Relaxed structures: Fm-3m Pt(100) on Fm-3m ThP(100)

9 cells of Pt(100) on 4 of ThP(100), with [01-1] along [011]; the film is strained by −0.8% and −0.8% in the plane and +1.4% along its normal. The learned potential PET-MAD placed the film on the substrate, for up to three pairs of terminations. DFT then relaxed up to 6 Å on each side of the interface, with the rest of the substrate held and the rest of the film rigid, and the same atoms of each slab alone.

The interface (P16Pt54Th16), relaxed in r2SCAN+rVV10:
86
Lattice="8.2794 0 0 0 8.2794 0 0 0 34.56" pbc="T T F"
P 0.01 4.136 6.723
P 4.149 4.136 6.723
P 0.01 8.276 6.723
P 4.149 8.276 6.723
Th 2.078 2.066 6.928
Th 6.217 2.066 6.928
Th 2.078 6.206 6.928
Th 6.217 6.206 6.928
Th 0.003 0.001 9.716
Th 4.143 0.001 9.716
P 2.072 2.07 9.705
P 6.212 2.07 9.705
Th 0.003 4.141 9.716
Th 4.143 4.141 9.716
P 2.072 6.209 9.705
P 6.212 6.209 9.705
Th 2.072 2.072 12.586
Th 6.205 2.072 12.584
Th 2.072 6.205 12.585
Th 6.205 6.205 12.583
P 8.278 8.278 12.618
P 4.138 4.138 12.734
P 8.278 4.138 12.704
P 4.138 8.278 12.704
P 2.079 2.081 15.414
P 6.191 2.081 15.409
P 2.079 6.192 15.413
P 6.191 6.192 15.408
Th 8.273 8.276 15.521
Th 4.138 4.138 15.828
Th 8.274 4.137 15.772
Th 4.136 8.276 15.772
Pt 1.477 1.487 17.585
Pt 6.768 1.484 17.583
Pt 1.476 6.776 17.584
Pt 6.769 6.779 17.583
Pt 4.119 1.365 18.268
Pt 1.351 4.13 18.27
Pt 6.875 4.13 18.263
Pt 4.119 6.89 18.265
Pt 4.113 4.127 18.478
Pt 8.259 8.27 19.417
Pt 8.254 2.576 20.055
Pt 8.254 5.684 20.054
Pt 2.564 8.267 20.056
Pt 5.673 8.267 20.053
Pt 2.654 2.666 20.207
Pt 5.576 2.668 20.206
Pt 2.654 5.589 20.206
Pt 5.575 5.588 20.205
Pt 1.323 1.336 22.107
Pt 4.115 1.337 22.103
Pt 6.905 1.337 22.107
Pt 1.324 4.128 22.103
Pt 4.114 4.127 22.117
Pt 6.903 4.128 22.103
Pt 1.323 6.919 22.107
Pt 4.115 6.917 22.103
Pt 6.905 6.918 22.107
Pt 2.734 2.747 24.088
Pt 5.494 2.747 24.088
Pt 8.253 2.747 24.088
Pt 2.734 5.507 24.088
Pt 5.494 5.507 24.088
Pt 8.253 5.507 24.088
Pt 2.734 8.267 24.088
Pt 5.494 8.267 24.088
Pt 8.253 8.267 24.088
Pt 1.354 1.367 26.074
Pt 4.114 1.367 26.074
Pt 6.874 1.367 26.074
Pt 1.354 4.127 26.074
Pt 4.114 4.127 26.074
Pt 6.874 4.127 26.074
Pt 1.354 6.886 26.074
Pt 4.114 6.886 26.074
Pt 6.874 6.886 26.074
Pt 2.735 2.749 28.011
Pt 5.494 2.749 28.011
Pt 8.254 2.749 28.011
Pt 2.735 5.509 28.011
Pt 5.494 5.509 28.011
Pt 8.254 5.509 28.011
Pt 2.735 8.269 28.011
Pt 5.494 8.269 28.011
Pt 8.254 8.269 28.011

The strained slab of Fm-3m Pt(100) alone (Pt54), relaxed in r2SCAN+rVV10:
54
Lattice="8.2794 0 0 0 8.2794 0 0 0 23.04" pbc="T T F"
Pt 1.347 1.365 6.604
Pt 4.106 1.365 6.605
Pt 6.866 1.365 6.604
Pt 1.346 4.125 6.604
Pt 4.106 4.125 6.605
Pt 6.866 4.125 6.604
Pt 1.346 6.885 6.604
Pt 4.106 6.885 6.604
Pt 6.866 6.884 6.605
Pt 2.727 2.745 8.557
Pt 5.487 2.745 8.557
Pt 8.246 2.745 8.557
Pt 2.727 5.505 8.557
Pt 5.486 5.505 8.557
Pt 8.246 5.505 8.557
Pt 2.727 8.265 8.557
Pt 5.487 8.264 8.557
Pt 8.246 8.265 8.557
Pt 1.347 1.364 10.533
Pt 4.106 1.364 10.533
Pt 6.866 1.364 10.533
Pt 1.347 4.124 10.533
Pt 4.106 4.124 10.533
Pt 6.866 4.124 10.533
Pt 1.347 6.884 10.533
Pt 4.106 6.884 10.533
Pt 6.866 6.884 10.533
Pt 2.727 2.743 12.51
Pt 5.486 2.743 12.51
Pt 8.246 2.743 12.51
Pt 2.727 5.503 12.51
Pt 5.486 5.503 12.51
Pt 8.246 5.503 12.51
Pt 2.727 8.262 12.51
Pt 5.486 8.262 12.51
Pt 8.246 8.262 12.51
Pt 1.347 1.362 14.496
Pt 4.107 1.362 14.496
Pt 6.867 1.362 14.496
Pt 1.347 4.122 14.496
Pt 4.107 4.122 14.496
Pt 6.867 4.122 14.496
Pt 1.347 6.882 14.496
Pt 4.107 6.882 14.496
Pt 6.867 6.882 14.496
Pt 2.728 2.745 16.433
Pt 5.487 2.745 16.433
Pt 8.247 2.745 16.433
Pt 2.728 5.505 16.433
Pt 5.487 5.505 16.433
Pt 8.247 5.505 16.433
Pt 2.728 8.264 16.433
Pt 5.487 8.264 16.433
Pt 8.247 8.264 16.433
